Relaxed surfaces of Y4Sn2C (I4/mmm)

Miller indices refer to the conventional cell with roughly a = 4.8 Å, c = 16.0 Å. A slab's termination, or an adsorbate's site, needn't be the most stable one. Unless it was free, the lattice is the bulk crystal's, which may come from another functional.

A (001) slab (1 C, 2 Sn and 4 Y atoms), relaxed in RPBE:
7
Lattice="4.837 0 0 0 4.837 0 0 0 20.4215" pbc="T T F"
Y 0 0 7.751
Sn 2.419 2.419 7.881
C 0 0 10.211
Y 2.419 0 10.211
Y 0 2.419 10.211
Sn 2.419 2.419 12.54
Y 0 0 12.671

A (001) slab with H added as an adsorbate (2 C, 1 H, 4 Sn and 8 Y atoms), relaxed in RPBE with the first 10 atoms held:
15
Lattice="4.837 4.837 0 -4.837 4.837 0 0 0 20.4215" pbc="T T F"
Y 0 0 6.501
Y 0 4.837 6.501
Sn -2.419 2.419 6.631
Sn 2.419 2.419 6.631
C 0 0 8.961
Y 0 2.419 8.961
Y -2.419 4.837 8.961
C 0 4.837 8.961
Y 2.419 4.837 8.961
Y 0 7.256 8.961
H 0.006 2.419 11.155
Y 0.015 0.129 11.43
Y 0.015 4.708 11.43
Sn -2.229 7.256 11.358
Sn 2.256 7.256 11.355

A (001) slab with H added as an adsorbate (2 C, 1 H, 4 Sn and 8 Y atoms), relaxed in RPBE with the first 10 atoms held:
15
Lattice="4.837 4.837 0 -4.837 4.837 0 0 0 20.4215" pbc="T T F"
Y 0 0 6.501
Y 0 4.837 6.501
Sn -2.419 2.419 6.631
Sn 2.419 2.419 6.631
C 0 0 8.961
Y 0 2.419 8.961
Y -2.419 4.837 8.961
C 0 4.837 8.961
Y 2.419 4.837 8.961
Y 0 7.256 8.961
Sn -2.393 2.444 11.302
Sn 2.397 2.397 11.263
Y -0.001 4.836 11.386
Y 0.055 0.055 11.485
H 1.423 1.423 12.656

A (001) slab with H added as an adsorbate (2 C, 1 H, 4 Sn and 8 Y atoms), relaxed in RPBE with the first 10 atoms held:
15
Lattice="4.837 4.837 0 -4.837 4.837 0 0 0 20.4215" pbc="T T F"
Y 0 0 6.501
Y 0 4.837 6.501
Sn -2.419 2.419 6.631
Sn 2.419 2.419 6.631
C 0 0 8.961
Y 0 2.419 8.961
Y -2.419 4.837 8.961
C 0 4.837 8.961
Y 2.419 4.837 8.961
Y 0 7.256 8.961
Sn 2.418 2.42 11.198
Sn -2.42 2.419 11.335
Y -0.001 0.002 11.37
Y -0.003 4.84 11.37
H -2.391 7.273 12.989

A (001) slab with CO added as an adsorbate (3 C, 1 O, 4 Sn and 8 Y atoms), relaxed in RPBE with the first 10 atoms held:
16
Lattice="4.837 4.837 0 -4.837 4.837 0 0 0 20.4215" pbc="T T F"
Y 0 0 6.501
Y 0 4.837 6.501
Sn -2.419 2.419 6.631
Sn 2.419 2.419 6.631
C 0 0 8.961
Y 0 2.419 8.961
Y -2.419 4.837 8.961
C 0 4.837 8.961
Y 2.419 4.837 8.961
Y 0 7.256 8.961
Sn -2.417 7.255 11.28
Sn 2.414 7.255 11.282
Y 0 4.83 11.414
Y -0.001 9.668 11.501
C -0.053 8.42 13.725
O -0.072 7.885 14.746

A (001) slab with CO added as an adsorbate (3 C, 1 O, 4 Sn and 8 Y atoms), relaxed in RPBE with the first 10 atoms held:
16
Lattice="4.837 4.837 0 -4.837 4.837 0 0 0 20.4215" pbc="T T F"
Y 0 0 6.501
Y 0 4.837 6.501
Sn -2.419 2.419 6.631
Sn 2.419 2.419 6.631
C 0 0 8.961
Y 0 2.419 8.961
Y -2.419 4.837 8.961
C 0 4.837 8.961
Y 2.419 4.837 8.961
Y 0 7.256 8.961
Sn -2.361 2.389 11.219
Sn 2.36 2.389 11.219
Y -0.001 9.601 11.487
Y 0.001 5.008 11.556
C -0.001 7.061 12.912
O -0.001 8.078 13.562
